Relaxed surfaces of Ca2Ga2O5 (Ima2)

Miller indices refer to the conventional cell with roughly a = 14.7 Å, b = 5.6 Å, c = 5.4 Å. A slab's termination, or an adsorbate's site, needn't be the most stable one. Unless it was free, the lattice is the bulk crystal's, which may come from another functional.

A (010) slab (16 Ca, 16 Ga and 40 O atoms), relaxed in r2SCAN:
72
Lattice="5.3513 0 0 0 14.5841 0 0 0 26.1127" pbc="T T F"
O 1.5 7.38 7.85
O 1.5 14.496 7.85
O 2.019 10.938 8.161
O 5.01 2.05 8.383
O 5.01 5.242 8.383
Ca 2.705 1.606 8.534
Ca 2.705 5.686 8.534
Ga 0.321 10.938 8.636
Ca 2.689 8.974 8.918
Ca 2.689 12.902 8.918
Ga 0.106 0.211 8.964
Ga 0.106 7.081 8.964
Ga 0.112 3.646 9.129
O 4.99 9.367 9.159
O 4.99 12.509 9.159
O 2.009 3.646 9.417
O 3.808 0.185 9.963
O 3.808 7.107 9.963
O 1.088 0.279 10.567
O 1.088 7.013 10.567
O 4.723 3.646 10.858
Ga 2.845 3.646 11.118
O 2.371 9.348 11.241
O 2.371 12.528 11.241
Ca 5.311 8.871 11.45
Ca 5.311 13.005 11.45
Ga 2.603 7.299 11.623
Ga 2.603 14.577 11.623
Ca 5.257 1.649 11.902
Ca 5.257 5.643 11.902
O 2.543 2.087 11.994
O 2.543 5.206 11.994
Ga 2.794 10.938 12.043
O 4.666 10.938 12.36
O 4.048 7.473 12.82
O 4.048 14.403 12.82
O 1.373 7.473 13.293
O 1.373 14.403 13.293
O 1.991 10.938 13.753
O 5.218 2.087 14.119
O 5.218 5.206 14.119
Ga 0.118 10.938 14.069
Ca 2.581 1.649 14.211
Ca 2.581 5.643 14.211
Ga 5.278 7.299 14.49
Ga 5.278 14.577 14.49
Ca 2.635 8.871 14.663
Ca 2.635 13.005 14.663
O 5.047 9.348 14.871
O 5.047 12.528 14.871
Ga 0.17 3.646 14.994
O 2.048 3.646 15.254
O 3.764 0.279 15.546
O 3.764 7.013 15.546
O 1.132 0.185 16.149
O 1.132 7.107 16.149
O 4.684 3.646 16.696
Ga 2.788 3.646 16.983
O 2.314 9.367 16.953
O 2.314 12.509 16.953
Ga 2.781 0.211 17.149
Ga 2.781 7.081 17.149
Ca 0.013 8.974 17.195
Ca 0.013 12.902 17.195
Ga 2.997 10.938 17.476
Ca 0.029 1.606 17.579
Ca 0.029 5.686 17.579
O 2.334 2.05 17.73
O 2.334 5.242 17.73
O 4.695 10.938 17.951
O 4.175 7.38 18.263
O 4.175 14.496 18.263

A (010) slab (16 Ca, 16 Ga and 40 O atoms), relaxed in r2SCAN with the first 34 atoms held:
72
Lattice="5.3513 0 0 0 14.5841 0 0 0 28.8978" pbc="T T F"
Ca 5.334 1.562 11.817
Ca 5.334 5.73 11.817
O 2.432 2.058 12.054
O 2.432 5.234 12.054
Ga 2.847 10.938 12.057
O 4.72 10.938 12.353
O 3.943 7.499 13.033
O 3.943 14.377 13.033
O 1.267 7.499 13.08
O 1.267 14.377 13.08
O 2.044 10.938 13.76
O 5.108 2.058 14.059
O 5.108 5.234 14.059
Ga 0.171 10.938 14.055
Ca 2.659 1.562 14.295
Ca 2.659 5.73 14.295
Ga 5.272 0 14.449
Ga 5.272 7.292 14.449
Ca 2.659 8.854 14.603
Ca 2.659 13.022 14.603
Ga 0.171 3.646 14.842
O 5.108 9.35 14.839
O 5.108 12.526 14.839
O 2.044 3.646 15.138
O 1.267 0.207 15.818
O 1.267 7.085 15.818
O 3.943 0.207 15.865
O 3.943 7.085 15.865
O 4.72 3.646 16.545
Ga 2.847 3.646 16.84
O 2.432 9.35 16.844
O 2.432 12.526 16.844
Ca 5.334 8.854 17.08
Ca 5.334 13.022 17.08
O 4.671 3.855 7.618
O 1.747 7.013 7.72
Ca 2.807 4.975 7.829
Ga 0.325 7.109 8.82
Ca 2.721 8.652 8.94
Ga 5.292 4.05 9.239
O 4.898 8.754 9.15
O 4.502 5.881 9.51
O 1.77 3.914 9.563
O 1.387 7.216 10.426
O 4.226 0.066 10.498
O 4.623 3.571 10.936
Ga 2.753 3.633 11.103
O 2.531 9.391 11.174
Ca 0.104 8.97 11.349
O 2.316 12.559 11.319
Ca 0.005 13.012 11.526
Ga 2.792 14.482 11.628
Ga 2.554 7.185 11.797
Ga 2.554 14.477 17.1
Ga 2.792 7.19 17.27
Ca 0.005 5.72 17.372
Ca 0.104 1.678 17.549
O 2.316 5.267 17.578
O 2.531 2.099 17.724
Ga 2.753 10.925 17.795
O 4.623 10.863 17.962
O 4.226 7.358 18.4
O 1.387 14.508 18.472
O 1.77 11.206 19.334
O 4.502 13.173 19.387
O 4.898 1.462 19.748
Ga 5.292 11.342 19.659
Ca 2.721 1.36 19.958
Ga 0.325 14.402 20.078
Ca 2.807 12.267 21.069
O 1.747 14.305 21.178
O 4.671 11.147 21.28

A (110) slab (16 Ca, 16 Ga and 40 O atoms), relaxed in r2SCAN with the first 34 atoms held:
72
Lattice="8.2516 0 0 -3.4704 10.1244 0 0 0 25.427" pbc="T T F"
O 4.665 2.266 10.769
Ca 6.99 2.414 10.813
O 2.93 7.328 10.769
Ca 5.255 7.476 10.813
Ga 4.157 4.072 11.045
Ga 2.422 9.135 11.045
O 5.69 5.036 11.211
O 3.955 10.098 11.211
O 0.26 4.407 11.317
O -1.475 9.469 11.317
O 1.144 1.881 11.361
O -0.591 6.943 11.361
Ca 3.307 1.152 12.3
O 2.884 4.074 12.344
Ca 1.572 6.214 12.3
O 1.149 9.136 12.344
Ga 0.987 3.251 12.713
Ga -0.749 8.313 12.713
Ca 0.442 0.17 13.127
O 7.234 2.737 13.083
Ca -1.293 5.232 13.127
O 5.499 7.799 13.083
O 1.703 2.073 14.066
O 0.851 4.609 14.11
O -0.033 7.135 14.066
O -0.884 9.671 14.11
O 4.428 1.775 14.216
O 2.693 6.837 14.216
Ga 6.23 1.955 14.382
Ga 4.495 7.017 14.382
Ca 3.276 3.969 14.614
Ca 1.54 9.032 14.614
O 6.937 0.217 14.658
O 5.202 5.279 14.658
O 3.254 7.218 7.653
O 5.263 1.923 7.817
Ca 6.79 0.219 8.005
Ga 4.963 7.484 7.997
Ca 5.442 4.125 8.164
O -2.133 6.347 8.673
O -2.852 8.987 8.826
O 2.527 0.938 9.049
O -0.138 1.48 9.003
O -0.887 3.978 9.017
O 0.71 6.406 9.038
Ga 4.27 1.286 9.177
Ga 2.498 6.363 9.168
Ca 1.256 3.214 9.325
O 3.313 4.651 9.373
Ca -0.344 8.481 9.436
O 1.613 9.683 9.435
Ga -0.683 5.478 10.048
Ga 0.945 0.432 10.077
Ga 2.663 0.929 15.317
Ga 0.939 6.076 15.313
O 4.983 8.025 15.925
Ca 0.435 3.103 16.001
O 6.333 2.882 16.084
Ca -0.882 8.11 16.213
Ga 4.456 9.837 16.241
Ga 6.011 4.773 16.286
O 3.793 0.007 16.424
O 1.051 0.886 16.369
O -0.583 5.474 16.369
O 1.335 7.411 16.492
O 2.33 4.078 16.658
Ca 3.31 7.323 17.42
O 4.732 5.32 17.517
Ca 5.276 1.06 17.646
O 3.355 9.562 17.633
Ga 3.644 3.867 17.862
O 4.179 2.54 18.799

A (101) slab (12 Ca, 12 Ga and 30 O atoms), relaxed in r2SCAN with the first 20 atoms held:
54
Lattice="5.5701 0 0 -2.785 7.7674 0 0 0 29.6119" pbc="T T F"
Ca 2.939 4.463 12.054
Ga 0 5.951 12.534
O 3.175 0.173 13.089
Ca 2.631 7.397 13.131
O 0.689 1.797 13.272
O 1.369 5.294 13.727
O -1.369 5.682 13.869
Ga 2.391 1.52 14.025
O 3.175 3.154 14.183
Ca -0.154 3.542 14.566
Ga 2.785 5.03 15.046
Ca 0.154 6.475 15.643
O 2.395 7.019 15.601
O 2.096 0.875 15.784
O 1.416 4.372 16.239
O -1.416 4.76 16.381
Ga 0.394 0.599 16.537
O -0.39 2.232 16.695
Ca 2.939 2.62 17.078
Ga 0 4.108 17.558
Ga 2.563 0.34 7.902
O 3.02 2.098 7.954
Ca -0.37 1.659 8.337
O -1.824 7.596 8.428
O 0.533 3.595 8.459
O 1.067 7.214 8.753
Ga 2.227 3.443 9.013
O 3.132 4.964 9.377
Ca -0.207 5.315 9.586
Ga 2.72 6.782 9.908
O 5.15 1.148 10.569
O 2.121 2.682 10.783
Ca 2.984 0.583 10.886
O 1.42 6.26 11.211
O -1.395 6.693 11.23
Ga 0.41 2.467 11.528
O -0.373 4.107 11.69
O 0.385 6.137 17.989
Ca 2.611 5.566 18.079
O -2.088 7.731 18.306
O 1.383 3.46 18.697
O -1.371 3.906 18.869
Ga -0.347 7.442 19.008
O 3.228 1.274 19.233
Ca -0.126 1.76 19.761
Ga 2.77 3.368 20.129
O 2.293 5.279 20.439
Ca 0.11 4.527 20.762
O -0.687 6.806 20.807
Ga 3.086 6.679 21.141
O 1.431 2.649 21.238
O 4.132 3.014 21.369
O 5.063 0.31 21.734
Ca 2.991 1.147 21.844

A (211) slab (16 Ca, 16 Ga and 40 O atoms), relaxed in r2SCAN with the first 27 atoms held:
72
Lattice="7.7242 0 0 -0.1547 8.2502 0 0 0 27.9662" pbc="T T F"
O 5.758 1.125 11.617
Ca 7.625 5.12 11.918
O 2.458 0.872 12.095
Ca 3.985 5.02 12.106
Ga 1.606 2.39 12.622
O 1.963 6.294 12.597
O 5.825 6.659 12.79
Ga 6.036 2.135 13.104
O 5.758 3.932 13.102
Ca 3.763 7.882 13.379
O 0.095 1.854 13.635
O 2.458 3.679 13.58
Ca 0.123 7.782 13.567
O 0.143 5.376 14.332
Ga 2.064 5.57 14.408
Ga 5.926 5.57 14.408
O 4.951 1.407 14.478
O 4.006 5.741 14.525
O 1.895 7.571 15.028
Ca 3.918 3.315 15.329
Ca 0.277 3.215 15.517
O 6.32 7.318 15.506
Ga 5.623 0.585 16.032
O 5.98 4.489 16.008
O 2.118 4.854 16.201
Ga 2.328 0.33 16.514
O 2.05 2.127 16.513
O -0.005 0.62 7.526
O 3.889 0.868 7.472
Ga 5.805 1.12 7.785
Ga 1.902 1.266 7.802
O 5.2 5.495 7.767
O 1.516 2.976 8.211
Ca 7.221 6.56 8.502
Ca 3.661 6.933 8.487
O 5.917 2.593 8.884
Ga 5.234 4.291 9.099
O 5.632 8.097 9.181
O 2.086 0.316 9.375
O 1.603 5.812 9.509
Ga 1.947 4.012 9.629
Ca 7.636 1.434 10.017
O 3.715 3.767 10.146
Ca 4.013 1.423 10.231
O 6.108 5.435 10.316
O 3.825 7.159 10.891
Ga 1.879 7.349 10.926
Ga 5.762 7.331 11.006
O 0.942 3.24 11.067
O -0.013 7.576 11.084
Ca 0.11 6.052 16.763
O 6.534 1.876 16.922
Ca 4.122 6.015 16.921
O 4.119 0.101 17.054
O 4.155 3.602 17.727
Ga 6.056 3.607 17.768
Ga 2.229 3.67 17.83
O 0.242 3.924 17.838
O 1.146 7.837 17.944
O 5.79 5.878 18.562
Ca 0.278 1.543 18.655
O 2.427 5.337 18.87
Ca 4.302 1.264 19.264
O 2.142 2.689 19.5
Ga 1.927 6.999 19.498
Ga 6.54 7.085 19.646
O 6.066 3.274 19.662
O 6.385 0.523 19.756
Ca 4.283 4.644 19.861
Ca 0.438 4.228 20.064
O 3.394 7.66 20.216
O 0.346 6.452 20.401
